Relaxed structures: amorphous W56Cu39P5

A learned potential made each cell by melting and quenching, and DFT then relaxed it at 0 K.

A cell of the glass, with its volume free (39 Cu, 5 P and 56 W atoms), relaxed in r2SCAN:
100
Lattice="11.3123 0 0 0 11.3123 0 0 0 11.3123" pbc="T T T"
P 10.992 8.046 0.044
Cu 4.178 9.011 0.02
W 5.51 0.009 0.185
W 9.616 1.839 0.494
Cu 0.41 5.911 0.539
P 2.44 1.51 0.662
W 2.017 8.226 0.833
Cu 1.112 10.764 0.828
W 4.661 6.609 0.952
Cu 6.297 8.958 1.089
W 6.29 4.495 1.323
W 8.881 8.323 1.251
W 7.983 11.153 1.317
W 9.142 5.501 1.433
Cu 0.909 3.62 1.472
P 3.923 4.204 1.662
Cu 3.366 10.647 1.73
W 4.836 1.828 1.918
Cu 0.217 1.389 2.039
W 7.71 2.529 2.128
W 2.416 6.08 2.231
Cu 10.395 10.356 2.349
W 6.949 6.965 2.514
W 11.255 7.675 2.516
Cu 5.629 10.557 2.633
Cu 10.013 3.319 2.712
Cu 2.504 1.45 2.954
W 4.61 8.207 2.999
W 2.119 8.939 3.371
W 0.2 5.251 3.492
W 7.927 9.462 3.456
Cu 9.553 0.949 3.561
W 7.97 4.849 3.733
Cu 6.801 0.801 3.78
W 2.76 3.806 3.828
Cu 0.957 11.185 3.753
Cu 5.845 3.15 3.966
W 4.935 5.608 4.099
W 9.248 7.156 4.109
W 3.876 10.97 4.412
W 0.409 2.63 4.454
Cu 10.755 9.407 4.598
W 2.465 6.707 4.745
Cu 8.065 2.53 4.883
W 6.744 7.254 5.324
W 6.168 10 5.413
Cu 8.413 0.197 5.606
W 10.052 4.608 5.597
Cu 4.147 8.435 5.564
W 2.388 1.33 5.687
Cu 11.235 0.254 5.846
W 0.058 7.109 5.783
W 1.971 9.779 5.869
W 4.22 3.517 6.018
W 5.653 1.308 6.09
W 1.618 4.559 6.103
W 6.942 4.481 6.19
W 8.623 8.949 6.16
Cu 9.821 2.131 6.312
W 4.625 5.964 6.754
W 9.075 6.614 7.14
Cu 11.141 9.446 7.184
W 4.027 10.665 7.332
W 2.338 7.169 7.352
W 0.655 2.565 7.45
Cu 5.455 8.303 7.497
Cu 9.923 0.16 7.828
W 7.76 1.897 7.802
W 7.23 10.578 7.795
W 8.998 4.237 7.955
Cu 1.461 11.255 8.008
W 3.28 1.958 8.075
W 5.691 3.533 8.332
P 11.214 7.476 8.312
W 0.286 5.012 8.412
Cu 6.834 5.898 8.427
W 2.962 4.581 8.594
Cu 7.554 8.102 8.622
W 5.494 0.824 8.986
Cu 3.047 8.979 9.034
Cu 9.559 9.322 9.001
Cu 10.084 2.364 9.24
Cu 4.466 6.956 9.454
Cu 5.448 9.53 9.477
Cu 0.819 9.459 9.807
Cu 1.891 6.85 9.882
W 8.431 0.437 9.952
Cu 0.106 0.518 9.958
W 1.485 2.784 10.02
W 9.476 6.517 10.027
W 3.14 0.036 10.178
P 5.506 5.008 10.289
W 8.079 4.349 10.448
Cu 7.633 9.468 10.545
W 4.218 2.81 10.757
Cu 10.626 4.125 10.784
W 6.831 2.146 10.965
W 7.065 6.888 10.993
Cu 2.553 4.929 11.176
Cu 10.143 10.277 11.263

A cell of the glass, with its volume free (39 Cu, 5 P and 56 W atoms), relaxed in r2SCAN:
100
Lattice="11.2925 0 0 0 11.2925 0 0 0 11.2925" pbc="T T T"
W 10.312 9.518 0.071
Cu 6.554 0.405 0.271
W 3.464 4.035 0.275
Cu 0.844 4.617 0.33
W 1.688 10.073 0.439
W 8.008 4.629 0.539
Cu 10.157 6.117 0.479
Cu 7.987 7.537 0.64
W 3.986 0.076 0.707
W 1.969 1.862 0.686
Cu 3.883 8.421 1.076
W 5.49 6.125 1.184
W 5.724 2.896 1.277
P 0.569 7.984 1.361
Cu 6.124 9.324 1.42
W 10.842 0.706 1.464
Cu 2.849 6.198 1.671
W 8.264 1.862 1.942
W 8.492 10.394 2.062
Cu 9.774 7.915 2.327
W 10.63 3.48 2.386
Cu 1.937 4.048 2.428
Cu 5.845 0.372 2.538
Cu 0.401 6.014 2.545
P 2.119 0.041 2.616
P 6.801 4.721 2.605
W 9.055 5.498 2.87
Cu 2.196 8.171 2.906
W 0.059 9.858 2.951
Cu 3.951 10.014 3.042
W 3.775 1.995 3.052
W 7.315 7.439 3.145
Cu 1.146 1.931 3.334
W 4.377 4.672 3.353
W 4.704 7.26 3.622
W 6.33 2.621 3.873
W 10.251 0.788 3.973
W 6.195 9.519 4.062
W 7.705 0.415 4.322
W 8.957 3.096 4.413
W 2.277 6.165 4.528
Cu 0.021 7.699 4.466
W 9.053 9.379 4.468
Cu 2.116 9.753 4.682
Cu 11.143 4.982 4.827
W 2.233 3.642 4.908
W 6.728 5.088 5.032
Cu 5.233 0.748 5.073
W 9.154 6.607 5.247
W 2.439 0.967 5.467
Cu 0.02 2.523 5.619
Cu 4.334 10.1 5.635
Cu 0.011 10.415 5.779
W 4.442 3.008 5.984
W 6.638 7.692 6.004
Cu 3.58 7.99 6.01
W 4.179 5.594 6.161
W 7.117 2.298 6.436
Cu 1.179 8.36 6.401
W 9.359 0.902 6.501
W 7.182 10.363 6.561
W 9.492 4.138 6.818
W 9.587 8.675 6.88
W 1.205 4.25 7.226
Cu 2.566 10.162 7.182
W 11.232 6.473 7.463
Cu 4.975 0.531 7.586
W 0.769 0.849 7.614
W 6.279 4.757 7.571
W 8.362 6.314 7.704
P 2.988 1.994 7.755
Cu 4.796 9.219 7.813
Cu 2.525 7.051 7.989
Cu 3.735 4.221 8.456
Cu 5.05 6.85 8.462
W 7.199 8.687 8.5
W 9.853 2.15 8.689
P 6.235 2.559 8.673
W 9.491 10.467 8.73
Cu 7.342 0.561 8.81
W 0.674 9.43 8.781
Cu 8.218 4.185 9.241
W 10.666 4.912 9.384
W 2.695 0.084 9.474
W 1.426 2.877 9.558
Cu 1.982 5.341 9.567
W 9.542 7.79 9.635
W 3.155 8.882 9.847
Cu 5.357 10.538 9.781
Cu 7.157 6.404 9.969
W 4.377 1.943 10.13
W 0.12 0.549 10.225
W 5.722 4.36 10.26
W 0.82 7.409 10.337
Cu 7.53 2.364 10.593
Cu 3.761 6.503 10.593
Cu 5.616 8.192 10.589
Cu 7.74 9.687 10.759
Cu 8.934 0.489 10.954
W 10.126 2.916 11.206

A cell of the glass, with its volume free (39 Cu, 5 P and 56 W atoms), relaxed in r2SCAN:
100
Lattice="11.3003 0 0 0 11.3003 0 0 0 11.3003" pbc="T T T"
W 4.021 0.409 0.067
W 10.775 0.682 0.227
W 3.819 7.653 0.22
W 0.704 9.257 0.311
Cu 7.264 9.328 0.447
W 5.639 5.586 0.731
W 4.533 3.056 0.818
W 1.881 2.346 0.961
P 1.885 11.252 0.967
Cu 7.1 3.147 1.077
W 6.266 0.601 1.217
Cu 0.759 4.834 1.403
W 9.646 9.567 1.366
W 10.354 3.002 1.557
Cu 8.294 5.171 1.554
W 10.397 6.916 1.572
Cu 5.18 9.56 1.82
W 1.893 7.078 1.869
W 8.849 0.867 2.129
W 6.899 7.398 2.156
Cu 2.789 9.636 2.358
W 3.311 4.425 2.705
Cu 7.478 10.069 2.749
W 0.36 0.365 2.795
W 4.379 7.275 2.774
Cu 5.743 2.416 2.903
W 0.208 8.762 3.117
W 5.843 5.028 3.219
W 3.123 1.678 3.349
Cu 7.899 3.393 3.337
W 1.004 3.19 3.464
W 10.17 4.877 3.454
W 5.162 0.11 3.711
Cu 8.987 8.112 3.67
W 1.235 5.823 4.067
Cu 8.045 5.89 4.107
W 10.003 2.204 4.191
W 7.52 1.01 4.609
W 2.427 8.138 4.611
W 9.781 10.63 4.585
Cu 4.691 9.167 4.668
Cu 3.922 5.816 4.896
Cu 6.161 7.258 4.864
Cu 7.049 9.651 4.948
P 1.084 10.128 4.912
W 5.238 2.732 5.248
W 1.012 1.108 5.32
W 2.697 3.558 5.609
Cu 6.322 4.951 5.719
Cu 10.274 5.98 5.749
P 3.411 0.954 5.766
W 8.613 3.756 5.851
P 8.842 8.631 5.89
W 11.251 8.285 5.989
W 0.14 3.824 6.236
Cu 8.095 6.529 6.446
W 5.428 11.119 6.418
Cu 4.254 7.646 6.542
W 1.857 6.436 6.604
W 9.782 1.588 6.708
Cu 7.017 1.829 6.982
W 2.501 9.698 6.985
Cu 4.266 4.987 7.121
Cu 6.668 8.579 7.073
W 8.262 10.701 7.076
W 11.177 10.742 7.339
Cu 6.044 6.352 7.647
W 1.711 1.827 7.703
W 4.468 2.409 7.683
Cu 6.801 3.985 7.99
Cu 9.48 8.132 8.032
W 11.168 5.836 8.323
Cu 4.745 9.155 8.337
Cu 9.473 3.748 8.386
W 2.142 4.415 8.441
W 0.816 8.551 8.633
Cu 3.76 0.176 8.696
Cu 8.359 1.367 8.828
Cu 8.262 6.08 8.796
W 3.122 6.968 8.877
W 6.363 11.175 8.887
Cu 10.701 1.594 9.05
Cu 7.541 8.928 9.378
Cu 4.815 4.487 9.489
W 9.984 10.263 9.555
W 1.384 0.141 9.745
Cu 3.14 2.45 9.924
W 5.714 7.058 9.938
Cu 2.934 9.454 9.883
W 5.94 2.035 10.113
W 0.557 3.483 10.312
Cu 7.243 4.565 10.338
P 10.224 7.905 10.359
W 1.033 6.515 10.618
Cu 5.275 9.607 10.63
W 9.905 5.168 10.709
W 8.953 2.636 10.796
Cu 8.171 0.131 10.919
W 2.924 4.898 11.226
Cu 8.131 7.083 11.166

A cell of the glass, with its volume free (39 Cu, 5 P and 56 W atoms), relaxed in r2SCAN:
100
Lattice="11.2924 0 0 0 11.2924 0 0 0 11.2924" pbc="T T T"
W 6.288 2.901 0.032
W 2.795 2.103 0.195
W 0.965 4.345 0.224
Cu 7.383 5.419 0.183
Cu 11.268 6.797 0.434
Cu 8.901 7.369 0.381
Cu 6.405 7.871 0.516
Cu 4.997 6 0.641
W 10.591 9.396 0.624
P 6.812 0.567 0.932
W 9.293 0.336 0.99
W 2.454 6.491 1.209
Cu 0.728 0.455 1.446
Cu 1.594 9.301 1.398
Cu 5.477 10.105 1.376
Cu 3.268 11.125 1.635
Cu 10.58 2.567 1.677
Cu 8.071 9.322 1.688
W 9.225 4.836 1.988
W 3.405 4.152 2.108
Cu 6.165 4.317 2.125
W 8.012 2.469 2.159
P 1.449 2.72 2.157
W 5.106 1.769 2.313
W 7.537 6.718 2.596
Cu 10.088 7.369 2.573
W 3.652 8.454 2.56
W 0.518 5.186 2.744
Cu 10.957 10.179 3.13
Cu 7.037 11.227 3.127
Cu 6.123 8.868 3.216
W 4.989 6.274 3.272
W 1.246 7.745 3.439
Cu 0.18 1.282 3.714
Cu 2.118 10.555 3.694
Cu 4.631 10.747 3.77
Cu 9.173 0.504 3.926
W 9.737 3.44 4.107
W 8.573 9.088 4.099
W 4.739 3.555 4.324
P 3.299 1.322 4.427
Cu 7.278 2.121 4.549
W 1.774 3.324 4.519
W 7.23 4.719 4.476
W 2.719 5.898 4.475
P 10.699 8.466 4.862
W 9.4 6.184 4.957
W 6.752 7.378 5.112
W 4.148 8.403 5.073
P 0.184 5.069 5.331
Cu 5.339 1.155 5.445
Cu 1.575 9.221 5.554
W 6.833 10.231 5.605
Cu 10.161 1.471 5.868
W 1.332 0.628 6.005
W 4.802 5.758 6.077
W 3.632 10.657 6.376
W 10.281 10.269 6.474
W 8.839 3.601 6.583
Cu 7.701 1.136 6.704
W 3.309 2.734 6.658
Cu 0.298 3.159 6.784
W 6.068 3.356 6.764
W 0.227 7.324 6.838
W 8.684 8.119 6.756
W 1.889 5.15 7.018
W 7.119 5.818 7.312
W 2.976 7.617 7.345
W 5.791 8.65 7.32
W 5.583 0.345 7.944
W 9.664 5.724 7.915
W 1.154 9.907 7.959
W 8.118 10.201 8.216
Cu 0.35 1.294 8.262
Cu 9.38 1.453 8.274
Cu 4.045 4.867 8.304
W 2.757 1.009 8.631
W 7.719 3.396 8.903
W 3.646 9.694 8.89
Cu 10.568 3.559 9.033
W 10.177 8.225 9.084
W 4.884 2.526 9.18
W 1.937 3.439 9.163
Cu 0.447 5.935 9.309
W 4.961 7.177 9.284
W 7.623 7.422 9.371
Cu 5.97 4.973 9.673
W 10.564 10.768 9.771
Cu 2.657 6.262 9.874
W 7.542 0.887 9.954
W 6.078 9.66 9.979
Cu 1.325 8.306 10.233
Cu 9.644 5.326 10.514
W 1.922 10.873 10.62
Cu 0.126 1.826 10.683
Cu 8.452 9.598 10.665
W 4.663 0.416 10.806
Cu 3.78 4.359 10.777
Cu 9.112 2.945 11.068
W 3.802 8.649 11.263

A cell of the glass, with its volume free (39 Cu, 5 P and 56 W atoms), relaxed in r2SCAN:
100
Lattice="11.2852 0 0 0 11.2852 0 0 0 11.2852" pbc="T T T"
W 0.439 8.223 0.135
W 7.004 4.375 0.185
W 0.922 3.266 0.351
Cu 8.704 10.347 0.513
W 6.952 7.623 0.608
Cu 2.925 7.366 0.931
Cu 4.741 3.457 1.067
Cu 2.746 4.997 1.128
P 1.728 0.773 1.24
Cu 6.349 10.351 1.427
Cu 11.004 5.849 1.459
Cu 9.46 8.231 1.584
W 11.066 10.478 1.826
Cu 3.982 0.591 1.883
W 8.327 5.823 1.917
Cu 8.43 2.747 1.95
W 5.521 6.094 2.018
W 2.54 9.655 2.094
Cu 6.203 1.412 2.186
W 10.991 1.735 2.225
Cu 4.838 8.548 2.33
Cu 2.531 2.703 2.379
W 0.688 7.809 2.659
Cu 6.399 3.781 2.845
W 8.441 0.016 2.913
Cu 10.27 4.131 2.868
Cu 1.281 4.754 3.149
Cu 3.015 6.637 3.196
W 7.345 8.701 3.246
Cu 4.022 4.407 3.309
W 2.112 0.526 3.863
W 5.272 10.695 3.889
P 9.349 2.023 4.025
P 0.882 9.799 4.012
Cu 9.861 6.243 4.061
W 9.879 8.911 4.135
Cu 7.194 6.102 4.206
W 4.457 1.855 4.269
Cu 8.335 4.055 4.348
Cu 5.068 7.101 4.423
Cu 0.283 2.569 4.488
W 3.176 8.889 4.537
W 7.026 1.779 4.708
Cu 2.43 3.364 4.792
Cu 1.023 6.527 4.795
W 10.573 0.127 4.989
Cu 5.679 4.332 5.165
W 7.835 10.313 5.314
W 3.305 5.623 5.66
Cu 8.124 7.805 5.696
W 0.158 4.577 6.112
W 1.013 8.626 6.159
W 5.678 9.056 6.158
W 3.211 10.891 6.224
Cu 8.472 5.295 6.347
W 9.643 2.825 6.447
Cu 10.32 7.042 6.364
W 5.638 0.425 6.594
W 1.358 1.888 6.719
W 6.192 6.462 6.707
W 4.095 2.602 6.796
P 0.817 10.914 6.822
W 3.618 7.858 7.009
W 8.147 0.902 7.087
Cu 6.768 3.322 7.108
W 9.902 9.68 7.273
P 2.197 3.998 7.454
W 1.484 6.322 7.634
W 4.459 5.187 8.033
Cu 7.306 9.743 7.963
Cu 8.404 7.405 8.066
W 10.566 0.838 8.222
W 9.972 5.272 8.398
W 1.708 9.52 8.592
W 4.512 9.901 8.679
W 3.582 1.037 8.768
W 0.177 3.3 8.935
W 10.969 7.764 8.878
Cu 6.323 0.742 8.99
W 7.177 5.281 9.038
W 8.458 2.735 9.085
W 5.859 7.625 9.069
Cu 8.55 11.238 9.494
W 5.418 3.083 9.614
W 2.893 7.394 9.676
W 1.258 1.155 9.928
W 2.837 4.128 9.863
Cu 8.823 8.881 9.901
Cu 10.874 10.329 10.208
Cu 6.671 9.896 10.342
W 0.671 5.719 10.43
W 4.834 5.841 10.775
W 9.308 6.566 10.781
W 2.502 10.307 10.868
Cu 5.006 0.273 10.97
W 10.006 1.376 11.136
W 7.354 1.646 11.201
Cu 3.34 1.981 11.228
W 9.654 3.967 11.173
Cu 4.627 8.836 11.204

A cell of the glass, with its volume free (39 Cu, 5 P and 56 W atoms), relaxed in r2SCAN:
100
Lattice="11.2836 0 0 0 11.2836 0 0 0 11.2836" pbc="T T T"
W 0.376 0.903 0.029
W 8.599 7.097 0.137
W 3.649 8.114 0.068
Cu 4.724 1.166 0.218
Cu 2.982 4.994 0.389
W 1.393 9.461 0.44
W 7.047 0.007 0.634
W 6.318 8.646 0.888
Cu 7.139 2.583 1.09
W 9.905 5.118 1.219
W 5.423 6.163 1.165
Cu 4.309 10.262 1.348
P 11.016 2.851 1.408
W 9.502 0.736 1.594
Cu 3.231 2.666 1.598
Cu 8.642 9.533 1.627
Cu 2.327 0.372 1.681
P 7.444 4.964 1.777
Cu 2.808 6.613 2.034
W 10.613 7.729 2.147
Cu 1.433 4.409 2.192
Cu 5.242 1.054 2.459
W 11.21 10.424 2.495
W 7.81 7.347 2.724
Cu 2.194 8.837 2.684
Cu 3.894 4.509 2.858
Cu 9.481 2.914 3.033
Cu 7.551 1.044 3.178
Cu 6.082 3.245 3.16
W 6.472 10.028 3.243
W 4.745 8.107 3.291
W 0.78 1.863 3.446
P 1.093 6.779 3.52
Cu 10.913 5.01 3.643
P 3.607 2.226 3.84
Cu 8.505 4.927 3.761
W 3.572 10.735 3.806
W 6.014 5.722 3.997
W 8.924 9.413 4.136
W 9.884 0.867 4.548
Cu 11.256 8.565 4.643
W 3.286 6.22 4.665
Cu 9.5 6.795 4.84
Cu 1.047 10.837 4.764
Cu 2.289 8.809 5.025
W 5.38 0.93 5.107
W 7.765 2.611 5.104
W 1.909 3.651 5.141
W 7.001 7.922 5.353
W 4.78 3.891 5.482
Cu 2.771 1.023 5.649
W 10.065 3.649 5.661
W 4.723 9.374 5.676
W 0.815 5.986 5.766
W 7.566 10.864 5.966
W 7.411 4.991 6.162
W 0.425 1.527 6.447
Cu 10.481 10.408 6.358
Cu 9.146 8.353 6.668
W 5.169 6.534 6.883
W 2.653 7.424 7.021
Cu 0.289 8.386 7.028
Cu 9.96 5.887 7.141
W 6.462 2.242 7.231
W 9.176 1.312 7.291
Cu 3.705 2.383 7.285
W 2.94 4.832 7.314
W 2.202 10.465 7.366
W 4.827 11.169 7.534
W 0.363 3.809 7.7
W 6.655 8.969 7.762
W 8.603 3.75 8.11
W 7.822 6.574 8.311
Cu 9.062 10.127 8.287
W 5.586 4.439 8.532
Cu 0.878 6.135 8.498
W 4.105 8.733 8.589
Cu 7.152 0.167 8.72
Cu 1.806 1.687 8.699
W 0.144 10.82 8.976
W 10.101 7.803 9.087
Cu 10.691 2.068 9.187
Cu 4.842 1.765 9.291
W 1.457 8.476 9.374
W 3.303 6.275 9.529
Cu 3.179 3.626 9.561
W 10.1 5.165 9.763
Cu 7.099 2.271 9.941
W 5.912 7.068 9.911
W 2.912 10.903 10.032
Cu 7.85 9.186 10.121
W 5.456 10.179 10.146
Cu 9.078 0.525 10.211
W 7.358 4.825 10.596
W 0.803 3.82 10.731
P 2.588 1.884 10.895
Cu 9.265 2.894 10.979
W 10.267 9.505 11.018
Cu 5.076 3.679 11.234
W 0.475 6.723 11.169
